Relaxed surfaces of NSr2F2K (P-3m1)

Miller indices refer to the conventional cell with roughly a = 3.8 Å, c = 9.2 Å. A slab's termination, or an adsorbate's site, needn't be the most stable one. Unless it was free, the lattice is the bulk crystal's, which may come from another functional.

A (01-12) slab (10 F, 5 K, 5 N and 10 Sr atoms), relaxed in r2SCAN:
30
Lattice="3.7673 0 0 0 11.2746 0 0 0 26.3931" pbc="T T F"
K 0 3.723 7.837
F 1.884 5.664 7.923
Sr 0 7.684 7.859
F 1.884 1.847 7.974
Sr 0 11.078 8.001
N 1.884 9.288 8.054
F 0 3.736 10.506
K 1.884 5.61 10.523
F 0 7.486 10.502
Sr 1.884 9.512 10.512
N 0 11.26 10.54
Sr 1.884 1.735 10.611
Sr 0 0.155 13.111
N 1.884 1.888 13.197
F 1.884 5.659 13.175
K 0 7.526 13.197
F 1.884 9.392 13.218
Sr 0 3.622 13.282
Sr 1.884 2.042 15.782
F 0 0.04 15.887
N 0 3.791 15.853
Sr 1.884 5.539 15.881
F 0 7.565 15.891
K 1.884 9.441 15.87
N 1.884 5.764 18.339
F 1.884 1.93 18.419
Sr 0 3.973 18.392
Sr 0 7.367 18.534
F 1.884 9.387 18.47
K 0 0.053 18.556

A (0001) slab (8 F, 4 K, 4 N and 8 Sr atoms), relaxed in r2SCAN:
24
Lattice="3.7673 0 0 0 6.5252 0 0 0 33.9489" pbc="T T F"
K 0 0.111 7.951
F 1.884 5.629 9.316
F 0 2.048 9.517
Sr 0 4.31 10.93
Sr 1.884 1.108 11.002
N 1.884 3.278 12.379
N 0 6.507 12.408
Sr 1.884 5.426 13.735
Sr 0 2.182 13.752
F 1.884 1.109 15.438
F 0 4.328 15.451
K 0 0 16.955
K 1.884 3.263 16.994
F 0 2.153 18.511
F 1.884 5.459 18.498
Sr 1.884 1.08 20.197
Sr 0 4.362 20.214
N 1.884 3.281 21.541
N 0 6.51 21.57
Sr 0 2.154 22.947
Sr 1.884 5.478 23.019
F 1.884 1.215 24.432
F 0 4.159 24.633
K 1.884 3.151 25.998

A (01-13) slab (20 F, 10 K, 10 N and 20 Sr atoms), relaxed in r2SCAN:
60
Lattice="7.5347 0 0 -1.8837 13.4291 0 0 0 26.729" pbc="T T F"
K 0.001 2.652 7.667
F 1.781 1.059 8.264
F 5.755 1.06 8.265
Sr 5.652 12.647 8.68
Sr 1.884 12.742 8.657
N 0.006 10.934 9.113
N 3.762 10.937 9.108
Sr 5.65 9.337 9.248
Sr 1.886 9.359 9.227
F -0.01 7.377 9.691
F 3.776 7.399 9.702
F 0.002 3.682 10.017
K 1.906 5.549 10.028
K 5.627 5.538 10.032
F 3.763 3.764 10.496
Sr 1.899 1.718 10.816
Sr 5.637 1.716 10.816
N 3.768 0 11.13
N 5.652 13.412 11.13
Sr 0.003 11.701 11.45
Sr 3.765 11.698 11.449
F 1.891 9.699 11.859
F 5.644 9.696 11.855
K 0.001 7.911 12.252
K 3.766 7.89 12.268
F 1.857 6.057 12.587
F 5.678 6.056 12.588
Sr 3.767 4.083 13.118
Sr 0 4.098 13.152
N 1.884 2.378 13.365
N 5.651 2.378 13.365
Sr 0 0.673 13.611
Sr 3.768 0.658 13.577
F 0.027 12.128 14.142
F 3.741 12.129 14.141
K 1.882 10.274 14.477
K 5.652 10.295 14.461
F -0.008 8.486 14.87
F 3.775 8.489 14.874
Sr 1.88 6.484 15.279
Sr 5.654 6.487 15.28
N 0 4.756 15.599
N 3.767 4.773 15.599
Sr 1.868 3.037 15.913
Sr 5.665 3.04 15.913
F 0.004 0.992 16.233
F 3.765 1.074 16.712
K -0.023 12.636 16.701
K 3.791 12.647 16.697
F 1.894 10.808 17.038
F 5.643 10.786 17.027
Sr -0.002 8.826 17.502
Sr 3.768 8.848 17.481
N 5.657 7.248 17.621
N 1.877 7.251 17.616
Sr 3.767 5.538 18.049
Sr -0.001 5.443 18.072
F 1.986 3.697 18.465
F 5.547 3.696 18.464
K 3.766 2.103 19.062

A (01-11) slab (20 F, 10 K, 10 N and 20 Sr atoms), relaxed in r2SCAN:
60
Lattice="7.5347 0 0 -1.8837 9.7562 0 0 0 30.9338" pbc="T T F"
K 0.003 4.656 7.751
F 1.72 6.372 8.392
F 5.818 6.37 8.4
Sr 3.766 8.128 8.814
Sr 0 8.215 8.81
N 1.906 9.666 9.48
N 5.629 9.697 9.461
Sr 1.908 1.624 9.932
Sr 5.628 1.606 9.911
F 0.012 3.599 10.137
F 3.756 3.505 10.475
K 1.917 5.391 10.77
K 5.617 5.376 10.767
F -0.006 7.231 11.327
F 3.774 7.228 11.3
Sr 1.886 9.154 11.884
Sr 5.649 9.167 11.869
N 1.88 1.088 12.403
N 5.655 1.087 12.413
Sr -0.002 2.742 12.965
Sr 3.77 2.738 12.955
F 1.879 4.705 13.399
F 5.656 4.701 13.395
K -0.003 6.505 13.901
K 3.77 6.5 13.901
F 1.888 8.309 14.465
F 5.647 8.313 14.47
Sr 1.882 0.528 14.912
Sr 5.653 0.528 14.912
N 0.002 2.189 15.446
N 3.765 2.176 15.488
Sr 1.885 3.836 16.022
Sr 5.649 3.837 16.022
F -0.004 5.811 16.469
F 3.771 5.808 16.464
K 1.887 7.616 17.033
K 5.648 7.621 17.033
F 0.005 9.415 17.534
F 3.763 9.419 17.539
Sr -0.002 1.626 17.978
Sr 3.769 1.623 17.969
N 1.888 3.277 18.531
N 5.647 3.277 18.521
Sr -0.002 4.967 19.049
Sr 3.77 4.954 19.065
F 1.89 6.89 19.607
F 5.645 6.892 19.634
K -0.033 8.73 20.164
K 3.801 8.744 20.167
F 0.012 0.859 20.459
F 3.755 0.765 20.797
Sr 1.859 2.74 21.002
Sr 5.674 2.759 21.023
N 3.789 4.423 21.473
N -0.022 4.454 21.453
Sr 1.883 5.905 22.124
Sr 5.653 5.993 22.12
F 0.164 7.748 22.542
F 3.601 7.75 22.534
K 1.88 9.464 23.183
